Relaxed structures: Cs2AuCuSe2

Superlattices of Cs2AuCuSe2 and Cs2AuCuTe2 were built with (001) interfaces. Each has n planes of Se and then n of Te, and n was varied. Indices refer to the conventional cell of the ordered crystal (C2/m). Each stands free: its atoms and lattice relaxed, so the two kinds of layer share one in-plane lattice. The two pure crystals are given unstrained, in the same structure.

Cs2AuCuSe2 (C2/m), relaxed in HSE06:
{"group": "C2/m", "cell": {"a": 15.757, "b": 5.501, "c": 5.467, "beta": 90.82}, "sites": [["Au", "2c", 0, 0, 0.5], ["Cs", "4i", 0.1449, 0.5, 0.7384], ["Cu", "2a", 0, 0, 0], ["Se", "4i", 0.1227, 0, 0.2294]]}

Cs2AuCuSe2 (C2/m), relaxed in r2SCAN+D4:
{"group": "C2/m", "cell": {"a": 15.633, "b": 5.404, "c": 5.341, "beta": 90.99}, "sites": [["Au", "2c", 0, 0, 0.5], ["Cs", "4i", 0.1437, 0.5, 0.7331], ["Cu", "2a", 0, 0, 0], ["Se", "4i", 0.1249, 0, 0.2252]]}

Cs2AuCuTeSe (Cm), 1 + 1 superlattice, relaxed in PBEsol:
{"group": "Cm", "cell": {"a": 15.874, "b": 5.568, "c": 5.351, "beta": 90.51}, "sites": [["Au", "2a", 0.0048, 0, 0.4961], ["Cs", "2a", 0.1336, 0.5, 0.7345], ["Cs", "2a", 0.3555, 0, 0.272], ["Cu", "2a", 0.0065, 0, 0.9982], ["Se", "2a", 0.1281, 0, 0.2231], ["Te", "2a", 0.3715, 0.5, 0.7762]]}

Cs2AuCuTeSe (Cm), 1 + 1 superlattice, relaxed in r2SCAN:
{"group": "Cm", "cell": {"a": 16.103, "b": 5.663, "c": 5.418, "beta": 90.71}, "sites": [["Au", "2a", 0.0047, 0, 0.4963], ["Cs", "2a", 0.1336, 0.5, 0.733], ["Cs", "2a", 0.3553, 0, 0.2717], ["Cu", "2a", 0.0065, 0, 0.9992], ["Se", "2a", 0.1267, 0, 0.2245], ["Te", "2a", 0.3731, 0.5, 0.7753]]}

Cs2AuCuTeSe (Cm), 1 + 1 superlattice, relaxed in r2SCAN+D4:
{"group": "Cm", "cell": {"a": 16.016, "b": 5.6, "c": 5.398, "beta": 90.57}, "sites": [["Au", "2a", 0.0046, 0, 0.4961], ["Cs", "2a", 0.1341, 0.5, 0.7318], ["Cs", "2a", 0.355, 0, 0.273], ["Cu", "2a", 0.0065, 0, 0.999], ["Se", "2a", 0.1275, 0, 0.2234], ["Te", "2a", 0.3722, 0.5, 0.7767]]}

Cs2AuCuTeSe (C2/m), 2 + 2 superlattice, relaxed in PBEsol:
{"group": "C2/m", "cell": {"a": 15.892, "b": 5.535, "c": 10.705, "beta": 90.97}, "sites": [["Au", "2a", 0, 0, 0], ["Au", "2c", 0, 0, 0.5], ["Cs", "4i", 0.1321, 0.5, 0.6274], ["Cs", "4i", 0.1447, 0.5, 0.1049], ["Cu", "4i", 0.0021, 0, 0.7514], ["Se", "4i", 0.1237, 0, 0.8659], ["Te", "4i", 0.1329, 0, 0.3607]]}

Cs2AuCuTeSe (C2/m), 2 + 2 superlattice, relaxed in r2SCAN:
{"group": "C2/m", "cell": {"a": 16.12, "b": 5.632, "c": 10.834, "beta": 91.01}, "sites": [["Au", "2a", 0, 0, 0], ["Au", "2c", 0, 0, 0.5], ["Cs", "4i", 0.132, 0.5, 0.6273], ["Cs", "4i", 0.145, 0.5, 0.1039], ["Cu", "4i", 0.0018, 0, 0.7518], ["Se", "4i", 0.1222, 0, 0.8658], ["Te", "4i", 0.1314, 0, 0.3609]]}

Cs2AuCuTeSe (C2/m), 2 + 2 superlattice, relaxed in r2SCAN+D4:
{"group": "C2/m", "cell": {"a": 16.031, "b": 5.569, "c": 10.791, "beta": 90.93}, "sites": [["Au", "2a", 0, 0, 0], ["Au", "2c", 0, 0, 0.5], ["Cs", "4i", 0.1321, 0.5, 0.6271], ["Cs", "4i", 0.1457, 0.5, 0.1033], ["Cu", "4i", 0.0017, 0, 0.7518], ["Se", "4i", 0.1229, 0, 0.8653], ["Te", "4i", 0.1323, 0, 0.3606]]}

Cs2AuCuTe2 (C2/m), relaxed in PBEsol:
{"group": "C2/m", "cell": {"a": 16.271, "b": 5.708, "c": 5.386, "beta": 90.16}, "sites": [["Au", "2c", 0, 0, 0.5], ["Cs", "4i", 0.1347, 0.5, 0.2754], ["Cu", "2a", 0, 0, 0], ["Te", "4i", 0.1312, 0, 0.7804]]}

Cs2AuCuTe2 (C2/m), relaxed in r2SCAN:
{"group": "C2/m", "cell": {"a": 16.512, "b": 5.811, "c": 5.466, "beta": 90.12}, "sites": [["Au", "2c", 0, 0, 0.5], ["Cs", "4i", 0.1347, 0.5, 0.7251], ["Cu", "2a", 0, 0, 0], ["Te", "4i", 0.1295, 0, 0.2216]]}

Cs2AuCuTe2 (C2/m), relaxed in r2SCAN+D4:
{"group": "C2/m", "cell": {"a": 16.385, "b": 5.753, "c": 5.443, "beta": 90.1}, "sites": [["Au", "2c", 0, 0, 0.5], ["Cs", "4i", 0.1346, 0.5, 0.2766], ["Cu", "2a", 0, 0, 0], ["Te", "4i", 0.1307, 0, 0.7802]]}
